Relaxed structures: Y3Sn7

Films of Y3Sn7 were cut with (010) or (100) faces. Each has the bulk's composition, and bare surfaces. The in-plane lattice was held at the bulk's, and all atoms relaxed.

The (010) surface of Y3Sn7 (Cmmm), 13.1 Å film, relaxed in r2SCAN:
10
Lattice="4.434 0 0 0 4.3811 0 0 0 24.0704" pbc="T T F"
Sn 0 2.191 6.413
Y 2.217 0 6.921
Sn 0 0 9.396
Sn 2.217 2.191 9.398
Sn 2.217 0 12.035
Y 0 2.191 12.035
Sn 0 0 14.675
Sn 2.217 2.191 14.672
Y 2.217 0 17.149
Sn 0 2.191 17.657

The (010) surface of Y3Sn7 (Cmmm), 13.1 Å film, relaxed in PBEsol:
10
Lattice="4.3961 0 0 0 4.3588 0 0 0 24.0704" pbc="T T F"
Sn 0 2.179 6.547
Y 2.198 0 7.025
Sn 0 0 9.442
Sn 2.198 2.179 9.448
Sn 2.198 0 12.035
Y 0 2.179 12.035
Sn 0 0 14.628
Sn 2.198 2.179 14.623
Y 2.198 0 17.045
Sn 0 2.179 17.523
